Relaxed structures from a DFT study of C on Si's site next to Zn on Si's site in Si (Fd-3m)

They can include metastable forms, forms that only their symmetry keeps from distorting, and reference structures, such as a clean host or a free molecule. Many lattices were held, and may come from another functional. Learned potentials proposed many of the starting structures, and made any amorphous part.

A supercell with the defect (1 C, 214 Si and 1 Zn atoms, net moment 2 μB), relaxed in r2SCAN:
216
Lattice="16.3327 0 0 0 0 16.3327 0 -16.3327 0" pbc="T T T"
Si 0.507 -15.91 0.515
Si 14.543 -1.882 0.52
Si 6.123 -15.657 0.68
Si 11.602 -15.651 0.664
Si 3.343 -12.991 0.672
Si 14.294 -12.955 0.669
Si 8.857 -12.939 0.674
Si 0.68 -10.216 0.68
Si 6.114 -10.228 0.677
Si 11.578 -10.214 0.674
Si 3.406 -7.493 0.683
Si 8.864 -7.475 0.673
Si 14.295 -7.483 0.679
Si 0.693 -4.771 0.695
Si 6.13 -4.766 0.681
Si 11.625 -4.709 0.667
Si 3.406 -2.057 0.695
Si 8.857 -2.038 0.675
Si 15.653 -14.388 1.959
Si 4.752 -14.301 2.036
Si 10.221 -14.297 2.035
Si 2.035 -11.588 2.036
Si 7.489 -11.577 2.038
Si 12.935 -11.576 2.038
Si 4.766 -8.857 2.042
Si 10.215 -8.847 2.036
Si 15.654 -8.849 2.039
Si 2.05 -6.136 2.048
Si 7.496 -6.126 2.04
Si 12.939 -6.111 2.033
Si 4.774 -3.411 2.049
Si 10.228 -3.395 2.031
Si 15.666 -3.369 2.005
Si 2.003 -0.696 2.004
Si 7.492 -0.682 2.038
Si 13.026 -0.683 1.957
Si 0.672 -12.989 3.349
Si 11.626 -2.031 3.347
Si 3.374 -15.662 3.375
Si 8.855 -15.655 3.397
Si 14.293 -15.655 3.396
Si 6.12 -12.937 3.396
Si 11.574 -12.935 3.399
Si 3.4 -10.221 3.4
Si 8.85 -10.209 3.396
Si 14.299 -10.215 3.399
Si 0.684 -7.492 3.405
Si 6.129 -7.489 3.4
Si 11.577 -7.479 3.392
Si 3.409 -4.771 3.408
Si 8.859 -4.757 3.395
Si 14.302 -4.738 3.375
Si 0.694 -2.058 3.407
Si 6.13 -2.043 3.404
Si 15.659 -11.602 4.735
Si 15.655 -6.11 4.747
Si 12.94 -3.396 4.748
Si 4.751 -0.683 4.75
Si 10.242 -0.683 4.732
Si 2.038 -14.3 4.753
Si 7.486 -14.296 4.758
Si 12.936 -14.295 4.761
Si 4.764 -11.575 4.764
Si 10.209 -11.569 4.76
Si 2.042 -8.856 4.766
Si 7.488 -8.85 4.763
Si 12.933 -8.844 4.757
Si 4.769 -6.13 4.769
Si 10.213 -6.122 4.76
Si 2.05 -3.411 4.774
Si 7.495 -3.402 4.763
Si 15.659 -0.686 4.756
Si 0.68 -15.657 6.123
Si 6.116 -15.653 6.119
Si 11.572 -15.653 6.12
Si 3.397 -12.937 6.121
Si 8.844 -12.931 6.12
Si 14.294 -12.933 6.121
Si 0.679 -10.225 6.116
Si 6.124 -10.21 6.125
Si 11.571 -10.205 6.119
Si 3.401 -7.489 6.13
Si 8.849 -7.483 6.122
Si 14.298 -7.477 6.115
Si 0.682 -4.767 6.129
Si 6.128 -4.761 6.128
Si 11.576 -4.755 6.116
Si 3.405 -2.043 6.13
Si 8.863 -2.035 6.113
Si 14.295 -2.04 6.12
Si 4.757 -14.296 7.488
Si 10.207 -14.292 7.481
Si 15.653 -14.295 7.485
Si 2.039 -11.575 7.488
Si 7.484 -11.571 7.486
Si 12.933 -11.566 7.48
Si 4.762 -8.849 7.489
Si 10.208 -8.845 7.484
Si 15.654 -8.844 7.483
Si 2.039 -6.126 7.496
Si 7.487 -6.125 7.488
Si 12.932 -6.119 7.482
Si 4.763 -3.403 7.497
Si 10.213 -3.399 7.484
Si 15.653 -3.399 7.487
Si 2.04 -0.682 7.49
Si 7.483 -0.682 7.485
Si 12.934 -0.679 7.483
Si 14.291 -15.652 8.849
Si 8.847 -15.649 8.849
Si 6.118 -12.931 8.847
Si 11.567 -12.926 8.84
Si 8.844 -10.205 8.846
Si 14.291 -10.207 8.847
Si 6.122 -7.484 8.85
Si 11.57 -7.481 8.844
Si 8.846 -4.757 8.847
Si 3.395 -15.655 8.857
Si 0.676 -12.937 8.854
Si 3.396 -10.209 8.851
Si 0.674 -7.475 8.866
Si 3.395 -4.758 8.861
Si 14.296 -4.759 8.852
Si 0.678 -2.04 8.853
Si 6.11 -2.035 8.867
Si 11.575 -2.036 8.851
Si 2.03 -14.298 10.221
Si 7.479 -14.292 10.209
Si 12.928 -14.284 10.201
Si 4.757 -11.57 10.212
Si 10.206 -11.566 10.206
Si 15.648 -11.573 10.213
Si 2.037 -8.847 10.216
Si 7.482 -8.845 10.21
Si 12.931 -8.841 10.205
Si 4.76 -6.123 10.215
Si 10.206 -6.121 10.207
Si 15.653 -6.095 10.241
Si 2.031 -3.395 10.229
Si 7.484 -3.398 10.214
Si 12.93 -3.399 10.213
Si 4.729 -0.682 10.244
Si 10.215 -0.676 10.214
Si 15.649 -0.678 10.218
Si 0.66 -15.651 11.598
Si 6.117 -15.653 11.576
Si 11.589 -15.641 11.584
Si 3.395 -12.935 11.576
Si 8.84 -12.927 11.568
Si 14.288 -12.944 11.583
Si 0.676 -10.215 11.577
Si 6.116 -10.205 11.572
Si 11.566 -10.201 11.566
Si 3.392 -7.479 11.578
Si 8.842 -7.48 11.57
Si 14.291 -7.482 11.572
Si 6.115 -4.755 11.577
Si 11.571 -4.761 11.572
Si 0.666 -4.709 11.628
Si 3.341 -2.029 11.631
Si 8.853 -2.036 11.576
Si 14.291 -2.03 11.591
Si 4.756 -14.295 12.937
Si 10.204 -14.286 12.925
Si 2.03 -11.58 12.939
Si 7.478 -11.567 12.933
Si 12.928 -11.563 12.924
Si 4.755 -8.845 12.937
Si 10.206 -8.841 12.931
Si 15.651 -8.846 12.934
Si 2.033 -6.111 12.94
Si 7.483 -6.118 12.935
Si 12.933 -6.121 12.932
Si 4.748 -3.395 12.941
Si 10.217 -3.397 12.932
Si 7.483 -0.679 12.934
Si 12.954 -0.652 12.943
Si 15.603 -14.32 12.958
Si 15.649 -3.319 13.026
Si 1.948 -0.68 13.029
Si 3.39 -15.655 14.296
Si 8.852 -15.653 14.291
Si 0.66 -12.96 14.291
Si 6.119 -12.935 14.294
Si 11.593 -12.949 14.28
Si 3.396 -10.217 14.296
Si 8.849 -10.211 14.289
Si 14.292 -10.211 14.292
Si 0.678 -7.484 14.296
Si 6.115 -7.479 14.294
Si 11.572 -7.482 14.291
Si 8.853 -4.758 14.292
Si 14.29 -4.757 14.293
Si 3.373 -4.736 14.303
Si 6.12 -2.04 14.296
Si 11.6 -2.025 14.286
Si 0.507 -1.877 14.549
Zn 14.578 -15.919 14.559
Si 12.958 -14.311 15.624
Si 10.22 -11.578 15.646
Si 10.223 -0.677 15.647
Si 1.949 -14.388 15.654
Si 7.486 -14.295 15.651
Si 4.731 -11.604 15.658
Si 15.65 -11.579 15.651
Si 2.04 -8.85 15.654
Si 7.483 -8.846 15.654
Si 12.935 -8.845 15.65
Si 4.75 -6.11 15.656
Si 10.24 -6.094 15.652
Si 15.656 -6.117 15.656
Si 2.002 -3.366 15.668
Si 7.49 -3.399 15.652
Si 13.024 -3.317 15.652
Si 4.754 -0.685 15.658
C 15.761 -0.808 15.779

A supercell with the defect (1 C, 62 Si and 1 Zn atoms, net moment 2 μB), relaxed in r2SCAN:
64
Lattice="10.8884 0 0 0 0 10.8885 0 -10.8885 0" pbc="T T T"
Si 0.678 -10.201 0.68
Si 6.111 -10.175 0.724
Si 3.399 -7.46 0.708
Si 8.813 -7.473 0.726
Si 0.689 -4.751 0.694
Si 6.115 -4.741 0.699
Si 3.422 -2.063 0.7
Si 8.827 -2.033 0.673
Si 10.193 -3.395 2.037
Si 2.048 -0.684 2.036
Si 4.76 -8.775 2.13
Si 10.206 -8.846 2.053
Si 2.042 -6.104 2.086
Si 7.408 -6.121 2.12
Si 4.731 -3.456 2.092
Si 7.48 -0.675 2.056
Si 3.399 -10.21 3.403
Si 8.826 -10.19 3.398
Si 0.69 -7.479 3.397
Si 8.839 -4.765 3.404
Si 0.693 -2.056 3.392
Si 6.117 -2.064 3.376
Si 5.953 -7.32 3.646
Zn 3.7 -4.992 3.635
Si 2.047 -3.45 4.741
Si 2.128 -8.773 4.759
Si 7.458 -8.82 4.779
Si 10.212 -6.127 4.765
Si 7.409 -3.481 4.762
Si 4.774 -0.696 4.755
Si 10.205 -0.68 4.766
C 4.886 -6.264 4.903
Si 3.642 -7.322 5.959
Si 5.954 -5.008 5.958
Si 0.723 -10.177 6.108
Si 6.131 -10.22 6.129
Si 8.855 -7.495 6.132
Si 0.691 -4.757 6.115
Si 3.402 -2.071 6.097
Si 8.815 -2.088 6.114
Si 2.126 -6.12 7.411
Si 4.764 -3.491 7.415
Si 10.23 -8.855 7.493
Si 4.777 -8.818 7.455
Si 7.459 -6.14 7.46
Si 10.209 -3.414 7.485
Si 2.051 -0.683 7.48
Si 7.491 -0.703 7.492
Si 3.423 -10.192 8.829
Si 8.848 -10.21 8.849
Si 0.722 -7.469 8.814
Si 3.398 -4.764 8.846
Si 8.826 -4.757 8.828
Si 6.115 -2.084 8.814
Si 0.68 -2.041 8.838
Si 6.13 -7.492 8.856
Si 7.489 -8.852 10.232
Si 2.048 -8.843 10.209
Si 4.771 -6.118 10.221
Si 10.205 -6.127 10.208
Si 2.048 -3.397 10.211
Si 7.481 -3.417 10.204
Si 4.768 -0.685 10.212
Si 10.21 -0.684 10.211

A supercell with the defect (1 C, 62 Si and 1 Zn atoms, net moment 2 μB), relaxed in HSE06:
64
Lattice="10.8884 0 0 0 0 10.8885 0 -10.8885 0" pbc="T T T"
Si 0.673 -10.197 0.678
Si 6.112 -10.175 0.726
Si 3.411 -7.472 0.696
Si 8.811 -7.471 0.732
Si 6.109 -4.75 0.703
Si 0.681 -4.737 0.682
Si 3.408 -2.048 0.686
Si 8.823 -2.033 0.674
Si 2.026 -6.122 2.036
Si 10.187 -3.394 2.036
Si 2.045 -0.672 2.031
Si 4.762 -8.775 2.133
Si 10.207 -8.84 2.053
Si 7.403 -6.122 2.126
Si 4.72 -3.429 2.066
Si 7.475 -0.675 2.056
Si 3.4 -10.21 3.404
Si 8.825 -10.19 3.399
Si 0.697 -7.478 3.405
Si 8.837 -4.766 3.406
Si 6.11 -2.067 3.386
Si 0.683 -2.043 3.379
Si 5.954 -7.329 3.656
Zn 3.734 -5.011 3.655
Si 2.132 -8.774 4.762
Si 7.461 -8.821 4.783
Si 10.213 -6.124 4.762
Si 7.404 -3.487 4.763
Si 2.028 -3.401 4.761
Si 4.776 -0.688 4.757
Si 10.202 -0.677 4.768
C 4.885 -6.276 4.916
Si 3.648 -7.337 5.974
Si 5.956 -5.017 5.968
Si 0.722 -10.177 6.108
Si 6.137 -10.225 6.136
Si 8.861 -7.498 6.135
Si 0.697 -4.768 6.116
Si 3.412 -2.06 6.109
Si 8.814 -2.095 6.112
Si 2.131 -6.126 7.412
Si 4.766 -3.493 7.415
Si 10.231 -8.855 7.494
Si 4.784 -8.824 7.46
Si 7.463 -6.144 7.46
Si 10.21 -3.415 7.479
Si 2.048 -0.677 7.481
Si 7.496 -0.708 7.492
Si 3.422 -10.194 8.831
Si 0.721 -7.47 8.816
Si 3.4 -4.766 8.846
Si 8.826 -4.759 8.829
Si 6.117 -2.088 8.815
Si 0.675 -2.039 8.834
Si 8.849 -10.212 8.851
Si 6.137 -7.499 8.86
Si 7.494 -8.852 10.235
Si 2.046 -8.844 10.204
Si 4.775 -6.12 10.212
Si 10.202 -6.128 10.205
Si 2.045 -3.392 10.198
Si 7.477 -3.417 10.207
Si 4.773 -0.68 10.206
Si 10.208 -0.683 10.21

A supercell with the defect (1 C, 62 Si and 1 Zn atoms, net moment 2 μB), relaxed in PBEsol:
64
Lattice="10.8884 0 0 0 0 10.8885 0 -10.8885 0" pbc="T T T"
Si 0.678 -10.201 0.679
Si 6.109 -10.173 0.726
Si 3.392 -7.455 0.712
Si 8.811 -7.471 0.725
Si 0.696 -4.758 0.7
Si 6.108 -4.736 0.704
Si 3.424 -2.071 0.708
Si 8.825 -2.033 0.672
Si 10.195 -3.395 2.037
Si 2.046 -0.687 2.037
Si 4.76 -8.77 2.132
Si 10.204 -8.847 2.053
Si 2.066 -6.08 2.112
Si 7.403 -6.125 2.121
Si 4.71 -3.478 2.116
Si 7.479 -0.677 2.059
Si 3.398 -10.209 3.401
Si 8.825 -10.19 3.398
Si 0.692 -7.473 3.384
Si 8.838 -4.764 3.402
Si 0.698 -2.061 3.399
Si 6.112 -2.069 3.37
Si 5.952 -7.317 3.65
Zn 3.702 -5.015 3.657
Si 2.069 -3.473 4.718
Si 2.128 -8.764 4.756
Si 7.456 -8.817 4.775
Si 10.215 -6.126 4.764
Si 7.405 -3.482 4.765
Si 4.773 -0.698 4.754
Si 10.206 -0.681 4.767
C 4.89 -6.258 4.895
Si 3.644 -7.311 5.948
Si 5.952 -5.012 5.953
Si 0.728 -10.172 6.104
Si 6.129 -10.218 6.128
Si 8.856 -7.494 6.131
Si 0.693 -4.747 6.109
Si 3.398 -2.074 6.093
Si 8.813 -2.087 6.113
Si 4.77 -8.812 7.45
Si 2.129 -6.117 7.402
Si 4.764 -3.494 7.409
Si 10.231 -8.854 7.493
Si 7.458 -6.135 7.456
Si 10.207 -3.415 7.486
Si 2.053 -0.683 7.478
Si 7.488 -0.702 7.493
Si 3.428 -10.192 8.83
Si 8.848 -10.208 8.848
Si 0.727 -7.465 8.81
Si 3.397 -4.763 8.846
Si 8.826 -4.757 8.828
Si 6.113 -2.088 8.813
Si 0.681 -2.04 8.836
Si 6.129 -7.49 8.853
Si 7.486 -8.853 10.231
Si 2.049 -8.842 10.209
Si 4.769 -6.119 10.223
Si 10.207 -6.127 10.208
Si 2.046 -3.397 10.214
Si 7.479 -3.421 10.207
Si 4.768 -0.691 10.218
Si 10.21 -0.685 10.211

A supercell with the defect (1 C, 62 Si and 1 Zn atoms, net moment 2 μB), relaxed in RPBE:
64
Lattice="10.8884 0 0 0 0 10.8885 0 -10.8885 0" pbc="T T T"
Si 0.678 -10.199 0.679
Si 6.108 -10.174 0.725
Si 3.396 -7.459 0.709
Si 8.812 -7.471 0.727
Si 0.689 -4.752 0.693
Si 6.112 -4.738 0.701
Si 3.422 -2.063 0.7
Si 8.825 -2.032 0.672
Si 10.191 -3.395 2.037
Si 2.047 -0.684 2.035
Si 4.761 -8.773 2.131
Si 10.205 -8.846 2.053
Si 2.046 -6.095 2.089
Si 7.404 -6.124 2.121
Si 4.721 -3.459 2.096
Si 7.478 -0.675 2.057
Si 3.398 -10.209 3.403
Si 8.827 -10.191 3.398
Si 0.691 -7.476 3.392
Si 8.838 -4.764 3.404
Si 0.692 -2.055 3.393
Si 6.115 -2.067 3.373
Si 5.958 -7.325 3.647
Zn 3.699 -5.002 3.644
Si 2.051 -3.453 4.732
Si 2.128 -8.769 4.76
Si 7.461 -8.822 4.777
Si 10.213 -6.126 4.764
Si 7.406 -3.482 4.766
Si 4.774 -0.697 4.754
Si 10.205 -0.68 4.767
C 4.895 -6.27 4.908
Si 3.643 -7.324 5.961
Si 5.958 -5.01 5.962
Si 0.725 -10.174 6.105
Si 6.131 -10.22 6.129
Si 8.857 -7.494 6.132
Si 0.693 -4.753 6.112
Si 3.4 -2.071 6.096
Si 8.814 -2.088 6.112
Si 2.127 -6.121 7.407
Si 4.765 -3.492 7.412
Si 10.231 -8.855 7.494
Si 4.774 -8.819 7.456
Si 7.461 -6.138 7.461
Si 10.208 -3.415 7.485
Si 2.052 -0.683 7.479
Si 7.49 -0.703 7.493
Si 3.425 -10.193 8.831
Si 8.848 -10.208 8.849
Si 0.724 -7.466 8.812
Si 3.398 -4.764 8.846
Si 8.827 -4.757 8.829
Si 6.113 -2.086 8.813
Si 0.68 -2.04 8.836
Si 6.13 -7.492 8.856
Si 7.487 -8.852 10.233
Si 2.048 -8.842 10.208
Si 4.77 -6.118 10.222
Si 10.205 -6.128 10.207
Si 2.046 -3.396 10.21
Si 7.479 -3.419 10.206
Si 4.769 -0.687 10.213
Si 10.21 -0.684 10.211
